Relaxed structures: Pm-3m ErMg(100) on I4/mmm WSi2(110)

6 cells of ErMg(100) on 5 of WSi2(110), with [001] along [001]; the film is strained by +4.0% and +0.7% in the plane and −2.7% along its normal. The learned potential PET-MAD placed the film on the substrate, for up to three pairs of terminations. DFT then relaxed up to 6 Å on each side of the interface, with the rest of the substrate held and the rest of the film rigid, and the same atoms of each slab alone.

The interface (24 Er, 24 Mg, 60 Si and 30 W atoms), relaxed in r2SCAN+rVV10:
138
Lattice="-6.7392 3.917 0 -9.0613 -7.834 0 0 0 40.32" pbc="T T F"
Si -10.158 -7.191 6.715
Si -14.703 -4.552 6.716
Si -10.195 -4.552 6.716
Si -5.687 -4.552 6.716
Si -12.39 -3.274 6.715
Si -7.882 -3.274 6.715
Si -7.919 -0.635 6.716
Si -3.411 -0.635 6.716
Si -10.113 0.643 6.715
Si -5.605 0.643 6.715
W -12.428 -5.875 6.875
W -7.92 -5.875 6.875
W -10.151 -1.958 6.875
W -5.643 -1.958 6.875
W -7.874 1.959 6.875
Si -11.308 -6.527 8.999
Si -13.553 -5.222 8.998
Si -9.045 -5.222 8.998
Si -13.539 -2.61 8.999
Si -9.031 -2.61 8.999
Si -4.523 -2.61 8.999
Si -11.276 -1.305 8.998
Si -6.768 -1.304 8.998
Si -2.26 -1.304 8.998
Si -6.754 1.307 8.999
W -9.06 -7.832 9.073
W -11.291 -3.915 9.073
W -6.783 -3.915 9.073
W -9.015 0.002 9.073
W -4.507 0.002 9.073
W -7.923 -5.875 11.277
Si -10.178 -4.565 11.277
Si -5.67 -4.565 11.277
Si -12.407 -3.269 11.277
Si -7.899 -3.269 11.277
W -10.154 -1.959 11.277
W -5.646 -1.958 11.277
Si -7.901 -0.648 11.277
Si -3.393 -0.648 11.277
Si -10.131 0.648 11.277
Si -5.623 0.648 11.277
Si -1.115 0.648 11.277
W -7.878 1.958 11.277
W -3.37 1.959 11.277
Si -5.624 3.269 11.277
W -11.291 -3.921 13.544
W -6.783 -3.924 13.53
Si -9.033 -2.614 13.534
Si -11.279 -1.309 13.518
Si -6.764 -1.305 13.54
Si -2.261 -1.314 13.541
W -9.016 -0.006 13.541
W -4.504 -0.001 13.541
Si -2.247 1.304 13.531
Si -4.492 2.611 13.517
W -6.735 3.915 13.53
Si -9.04 -5.228 13.551
Si -13.544 -2.611 13.572
Si -4.527 -2.607 13.563
Si -6.762 1.304 13.564
W -12.438 -5.868 15.753
W -7.916 -5.883 15.823
Si -5.664 -4.575 15.838
Si -7.867 -3.29 15.782
W -10.168 -1.964 15.755
W -5.641 -1.95 15.795
Si -10.121 0.65 15.828
Si -5.624 0.633 15.831
Si -1.084 0.624 15.781
W -7.886 1.944 15.797
Si -5.618 3.263 15.835
Si -10.157 -4.58 15.882
Si -12.419 -3.266 15.869
Si -7.878 -0.655 15.886
Si -3.379 -0.671 15.887
Si -9.004 -2.598 17.806
Si -2.247 1.273 17.802
W -6.8 -3.911 18.009
Si -4.557 -2.688 17.987
W -0.019 0.001 18.009
Si -6.711 1.362 18
Si -4.403 2.546 18.043
W -11.289 -3.928 18.08
Si -11.181 -1.358 18.065
W -9.035 -0.013 18.051
W -4.51 0.014 18.056
Si -13.55 -2.619 18.182
Si -6.741 -1.373 18.419
Si -2.195 -1.307 18.433
Si -9.004 -5.255 18.454
Er -11.014 -6.505 20.369
Er -8.962 -2.925 20.372
Er -14.3 -4.324 20.472
Er -4.191 -1.75 20.51
Er -12.503 -1.164 20.483
Er -7.377 0.551 20.518
Mg -11.623 -3.766 22.226
Mg -8.511 -5.585 22.38
Mg -9.867 -0.423 22.372
Mg -4.596 0.875 22.37
Mg -6.605 -2.354 22.463
Mg -1.311 -0.991 22.475
Er -14.388 -4.298 24.111
Er -12.534 -1.11 24.115
Er -11.08 -6.257 24.191
Er -9.182 -3.014 24.19
Er -3.905 -1.743 24.169
Er -7.239 0.265 24.168
Mg -8.424 -5.63 25.976
Mg -11.794 -3.672 25.976
Mg -6.527 -2.366 25.976
Mg -1.26 -1.06 25.976
Mg -9.897 -0.408 25.976
Mg -4.63 0.898 25.976
Er -11.058 -6.283 27.799
Er -5.791 -4.977 27.799
Er -14.427 -4.324 27.799
Er -9.161 -3.019 27.799
Er -3.894 -1.713 27.799
Er -7.263 0.245 27.799
Mg -8.423 -5.631 29.64
Mg -11.793 -3.672 29.64
Mg -6.526 -2.367 29.64
Mg -1.259 -1.061 29.64
Mg -9.896 -0.408 29.64
Mg -4.629 0.897 29.64
Er -11.058 -6.285 31.524
Er -5.791 -4.98 31.524
Er -14.427 -4.327 31.524
Er -9.161 -3.021 31.524
Er -3.894 -1.716 31.524
Er -7.263 0.243 31.524
Mg -8.422 -5.634 33.443
Mg -11.792 -3.675 33.443
Mg -6.525 -2.37 33.443
Mg -1.258 -1.064 33.443
Mg -9.895 -0.411 33.443
Mg -4.628 0.895 33.443

The strained slab of Pm-3m ErMg(100) alone (24 Er and 24 Mg atoms), relaxed in r2SCAN+rVV10:
48
Lattice="-6.7392 3.917 0 -9.0613 -7.834 0 0 0 26.88" pbc="T T F"
Er -11.032 -6.336 7.046
Er -14.401 -4.377 7.046
Er -9.134 -3.071 7.046
Er -3.868 -1.766 7.046
Er -12.504 -1.113 7.046
Er -7.237 0.193 7.046
Mg -8.398 -5.683 8.788
Mg -11.768 -3.724 8.788
Mg -6.501 -2.419 8.788
Mg -9.871 -0.46 8.788
Mg -4.604 0.846 8.788
Mg -7.973 2.804 8.788
Er -11.032 -6.335 10.622
Er -14.401 -4.377 10.622
Er -9.135 -3.071 10.622
Er -3.868 -1.766 10.622
Er -12.504 -1.113 10.622
Er -7.237 0.193 10.622
Mg -8.399 -5.683 12.484
Mg -11.768 -3.724 12.484
Mg -6.501 -2.418 12.484
Mg -9.871 -0.46 12.484
Mg -4.604 0.846 12.484
Mg -7.974 2.804 12.484
Er -11.032 -6.336 14.307
Er -14.402 -4.377 14.307
Er -9.135 -3.071 14.307
Er -3.868 -1.766 14.307
Er -12.504 -1.113 14.307
Er -7.237 0.193 14.307
Mg -8.397 -5.683 16.149
Mg -11.767 -3.725 16.149
Mg -6.5 -2.419 16.149
Mg -9.87 -0.461 16.149
Mg -4.603 0.845 16.149
Mg -7.973 2.803 16.149
Er -11.032 -6.338 18.032
Er -14.402 -4.379 18.032
Er -9.135 -3.074 18.032
Er -3.868 -1.768 18.032
Er -12.504 -1.115 18.032
Er -7.237 0.19 18.032
Mg -8.396 -5.686 19.952
Mg -11.766 -3.728 19.952
Mg -6.499 -2.422 19.952
Mg -9.869 -0.464 19.952
Mg -4.602 0.842 19.952
Mg -7.972 2.801 19.952

The interface (24 Er, 24 Mg, 60 Si and 30 W atoms), relaxed in r2SCAN+rVV10:
138
Lattice="-6.7392 3.917 0 -9.0613 -7.834 0 0 0 40.32" pbc="T T F"
Si -10.158 -7.191 7.141
Si -14.703 -4.552 7.141
Si -10.195 -4.552 7.141
Si -5.687 -4.552 7.141
Si -12.39 -3.274 7.141
Si -7.882 -3.274 7.141
Si -7.919 -0.635 7.141
Si -3.411 -0.635 7.141
Si -10.113 0.643 7.141
Si -5.605 0.643 7.141
W -12.428 -5.875 7.3
W -7.92 -5.875 7.3
W -10.151 -1.958 7.3
W -5.643 -1.958 7.3
W -7.874 1.959 7.3
Si -11.308 -6.527 9.424
Si -13.553 -5.222 9.423
Si -9.045 -5.222 9.423
Si -13.539 -2.61 9.424
Si -9.031 -2.61 9.424
Si -4.523 -2.61 9.424
Si -11.276 -1.305 9.423
Si -6.768 -1.304 9.423
Si -2.26 -1.304 9.423
Si -6.754 1.307 9.424
W -9.06 -7.832 9.498
W -11.291 -3.915 9.498
W -6.783 -3.915 9.498
W -9.015 0.002 9.498
W -4.507 0.002 9.498
W -7.923 -5.875 11.702
Si -10.178 -4.565 11.702
Si -5.67 -4.565 11.702
Si -12.407 -3.269 11.702
Si -7.899 -3.269 11.702
W -10.154 -1.959 11.702
W -5.646 -1.958 11.702
Si -7.901 -0.648 11.702
Si -3.393 -0.648 11.702
Si -10.131 0.648 11.702
Si -5.623 0.648 11.702
Si -1.115 0.648 11.702
W -7.878 1.958 11.702
W -3.37 1.959 11.702
Si -5.624 3.269 11.702
Si -2.262 -1.304 13.928
W -4.507 0 13.946
Si -6.753 1.304 13.927
W -9.057 -7.828 13.964
Si -11.308 -6.517 13.974
Si -13.543 -5.217 13.974
Si -9.041 -5.224 13.98
W -11.29 -3.913 13.978
W -6.787 -3.922 13.978
Si -13.542 -2.608 13.98
Si -9.035 -2.611 13.979
Si -4.533 -2.617 13.974
Si -11.273 -1.309 13.98
Si -6.768 -1.317 13.974
W -9.019 -0.007 13.964
W -7.877 1.958 16.126
W -7.92 -5.874 16.243
W -10.154 -1.961 16.242
W -5.644 -1.956 16.221
Si -3.413 -0.637 16.192
Si -5.601 0.636 16.191
W -3.37 1.956 16.221
Si -10.182 -7.167 16.271
Si -14.666 -4.563 16.271
Si -10.181 -4.576 16.286
Si -5.662 -4.557 16.287
Si -12.413 -3.277 16.288
Si -7.893 -3.259 16.286
Si -7.892 -0.667 16.271
Si -10.149 0.645 16.271
Si -2.249 -1.309 18.218
Si -6.763 1.309 18.216
W -8.996 0.029 18.447
W -6.756 3.888 18.446
Si -8.963 -5.154 18.522
W -11.321 -3.969 18.513
W -6.752 -3.867 18.513
Si -9.109 -2.681 18.52
Si -13.517 -2.508 18.527
Si -11.294 -1.411 18.527
W -4.507 0 18.454
Si -4.497 -2.517 18.614
Si -6.696 -1.24 18.616
Si -2.318 1.238 18.614
Si -4.516 2.517 18.615
Mg -2.486 -1.195 20.629
Mg -6.545 1.186 20.629
Mg -9.903 -6.093 20.671
Mg -13.882 -3.79 20.674
Mg -8.181 -1.739 20.671
Mg -10.941 -0.125 20.673
Er -7.258 -4.733 21.445
Er -10.829 -3.1 21.447
Er -5.396 -1.508 21.615
Er -3.63 1.506 21.603
Er -8.771 0.415 22.637
Er -6.993 3.5 22.635
Mg -10.016 -5.4 23.748
Mg -8.071 -2.436 23.749
Mg -13.221 -3.54 23.752
Mg -11.605 -0.379 23.752
Mg -3.046 -0.856 23.927
Mg -5.977 0.858 23.927
Er -7.358 -4.896 25.751
Er -10.728 -2.938 25.751
Er -5.461 -1.632 25.751
Er -8.83 0.326 25.751
Er -3.563 1.632 25.751
Er -6.933 3.59 25.751
Mg -9.991 -5.549 27.574
Mg -13.361 -3.591 27.574
Mg -8.094 -2.285 27.574
Mg -2.827 -0.98 27.574
Mg -11.464 -0.327 27.574
Mg -6.197 0.979 27.574
Er -7.361 -4.897 29.459
Er -10.73 -2.938 29.459
Er -5.463 -1.633 29.459
Er -8.833 0.326 29.459
Er -3.566 1.631 29.459
Er -6.936 3.59 29.459
Mg -9.989 -5.548 31.326
Mg -13.359 -3.589 31.326
Mg -8.092 -2.284 31.326
Mg -2.825 -0.978 31.326
Mg -11.461 -0.325 31.326
Mg -6.195 0.981 31.326
Er -7.357 -4.898 33.129
Er -10.726 -2.94 33.129
Er -5.459 -1.634 33.129
Er -8.829 0.324 33.129
Er -3.562 1.63 33.129
Er -6.932 3.589 33.129

The strained slab of Pm-3m ErMg(100) alone (24 Er and 24 Mg atoms), relaxed in r2SCAN+rVV10:
48
Lattice="-6.7392 3.917 0 -9.0613 -7.834 0 0 0 26.88" pbc="T T F"
Mg -9.981 -5.552 6.982
Mg -13.368 -3.586 6.984
Mg -8.09 -2.297 6.982
Mg -2.826 -0.984 6.981
Mg -11.472 -0.328 6.983
Mg -6.198 0.98 6.981
Er -7.359 -4.897 8.909
Er -10.727 -2.941 8.904
Er -5.461 -1.632 8.904
Er -8.83 0.322 8.902
Er -3.562 1.63 8.901
Er -6.935 3.587 8.905
Mg -9.993 -5.552 10.767
Mg -13.361 -3.594 10.766
Mg -8.095 -2.286 10.768
Mg -2.828 -0.982 10.766
Mg -11.463 -0.328 10.767
Mg -6.197 0.978 10.766
Er -7.359 -4.898 12.582
Er -10.728 -2.94 12.582
Er -5.461 -1.634 12.582
Er -8.831 0.324 12.582
Er -3.564 1.63 12.582
Er -6.934 3.589 12.582
Mg -9.992 -5.551 14.405
Mg -13.362 -3.593 14.405
Mg -8.095 -2.287 14.405
Mg -2.828 -0.981 14.405
Mg -11.464 -0.328 14.405
Mg -6.197 0.977 14.405
Er -7.361 -4.899 16.29
Er -10.731 -2.94 16.29
Er -5.464 -1.634 16.29
Er -8.834 0.324 16.29
Er -3.567 1.63 16.29
Er -6.936 3.588 16.29
Mg -9.99 -5.549 18.157
Mg -13.359 -3.591 18.157
Mg -8.092 -2.285 18.157
Mg -2.826 -0.98 18.157
Mg -11.462 -0.327 18.157
Mg -6.195 0.979 18.157
Er -7.357 -4.9 19.96
Er -10.727 -2.942 19.96
Er -5.46 -1.636 19.96
Er -8.83 0.323 19.96
Er -3.563 1.628 19.96
Er -6.932 3.587 19.96
